Relaxed surfaces of Fe5SiB2 (I4/mcm)

Miller indices refer to the conventional cell with roughly a = 5.5 Å, c = 10.3 Å. A slab's termination, or an adsorbate's site, needn't be the most stable one. Unless it was free, the lattice is the bulk crystal's, which may come from another functional.

A (001) slab with N added as an adsorbate (B16Fe40NSi8, net moment 77.6 μB), relaxed in RPBE with the first 34 atoms held:
65
Lattice="7.8592 0 0 0 7.8592 0 0 0 24.5357" pbc="T T F"
Si 0 0 5.852
Si 3.93 0 5.852
Fe 1.965 0.564 7.021
Fe 5.894 7.296 7.021
Fe 4.495 1.961 7.067
Fe 7.294 1.961 7.067
Fe 1.965 3.333 7.062
Fe 5.894 4.527 7.062
Fe 0.565 5.899 7.067
Fe 3.365 5.899 7.067
Fe 0 0 8.435
Fe 3.93 0 8.435
B 5.894 1.05 8.374
B 1.044 1.966 8.39
B 2.885 1.966 8.39
B 5.894 2.893 8.382
Fe 0 3.93 8.409
Fe 3.93 3.93 8.409
B 1.965 4.966 8.382
B 4.974 5.893 8.39
B 6.815 5.893 8.39
B 1.965 6.809 8.374
Fe 1.965 0.644 9.845
Fe 5.894 7.216 9.845
Fe 4.588 1.969 9.856
Fe 7.201 1.969 9.856
Fe 1.965 3.27 9.86
Fe 5.894 4.589 9.86
Fe 0.658 5.89 9.856
Fe 3.272 5.89 9.856
Si 0 0 11.023
Si 3.93 0 11.023
Si 0 3.93 11.013
Si 3.93 3.93 11.013
Fe 5.869 0.668 12.172
Fe 0.654 1.982 12.182
Fe 3.285 1.964 12.191
Fe 5.889 3.286 12.198
Fe 1.971 4.573 12.199
Fe 4.576 5.895 12.191
Fe 7.209 5.877 12.184
Fe 1.991 7.19 12.172
Fe 0.001 0 13.522
B 1.986 1.045 13.627
B 6.806 1.987 13.633
Fe 0.001 3.929 13.638
Fe 3.931 3.93 13.607
B 1.055 5.872 13.633
B 5.876 6.814 13.627
Fe 3.93 0 13.668
B 4.982 1.94 13.687
B 1.946 2.872 13.678
B 5.915 4.987 13.678
B 2.879 5.919 13.686
Fe 6.016 0.541 14.99
Fe 0.53 1.869 15.026
Fe 3.352 1.967 14.992
Fe 5.887 3.382 15.02
Fe 1.974 4.476 15.021
Fe 4.509 5.892 14.993
Fe 7.332 5.99 15.026
Fe 1.846 7.317 14.991
N 0.001 0 15.516
Si 0 3.929 16.174
Si 3.931 3.93 16.208

A (001) slab with F added as an adsorbate (B16FFe40Si8, net moment 91.5 μB), relaxed in r2SCAN with the first 34 atoms held:
65
Lattice="7.847 0 0 0 7.847 0 0 0 24.4022" pbc="T T F"
Si 0 0 5.837
Si 3.924 0 5.837
Fe 1.962 0.533 6.997
Fe 4.46 1.975 7.026
Fe 7.31 1.975 7.026
Fe 1.962 3.32 7.037
Fe 5.885 4.527 7.037
Fe 0.537 5.872 7.026
Fe 3.387 5.872 7.026
Fe 5.885 7.314 6.997
B 5.885 1.067 8.317
B 5.885 2.888 8.341
B 1.962 4.959 8.341
B 1.962 6.78 8.317
Fe 0 0 8.418
Fe 3.924 0 8.418
B 1.054 1.948 8.355
B 2.869 1.948 8.355
Fe 0 3.924 8.387
Fe 3.924 3.924 8.387
B 4.978 5.899 8.355
B 6.793 5.899 8.355
Fe 1.962 0.638 9.822
Fe 4.583 1.967 9.821
Fe 7.188 1.967 9.821
Fe 1.962 3.249 9.822
Fe 5.885 4.598 9.822
Fe 0.659 5.88 9.821
Fe 3.264 5.88 9.821
Fe 5.885 7.209 9.822
Si 0 3.924 10.947
Si 3.924 3.924 10.947
Si 0 0 10.955
Si 3.924 0 10.955
Fe 5.886 0.667 12.084
Fe 0.658 1.952 12.083
Fe 3.266 1.951 12.086
Fe 5.89 3.286 12.087
Fe 1.957 4.56 12.089
Fe 4.581 5.896 12.086
Fe 7.189 5.894 12.083
Fe 1.961 7.179 12.084
Fe 3.924 3.924 13.444
Fe 0 0 13.519
Fe 3.923 -0.001 13.522
B 4.974 1.968 13.546
B 6.794 1.973 13.547
Fe -0.001 3.923 13.483
B 1.055 5.873 13.548
B 2.871 5.878 13.547
B 1.962 1.034 13.555
B 1.954 2.864 13.578
B 5.893 4.984 13.578
B 5.885 6.813 13.556
Fe 5.881 0.602 14.868
Fe 0.545 1.952 14.879
Fe 3.378 1.984 14.859
Fe 5.869 3.39 14.901
Fe 1.978 4.455 14.903
Fe 4.467 5.864 14.859
Fe 7.305 5.896 14.878
Fe 1.966 7.246 14.869
Si 3.925 3.923 16.105
Si 7.844 3.923 16.052
F 3.928 3.921 17.71
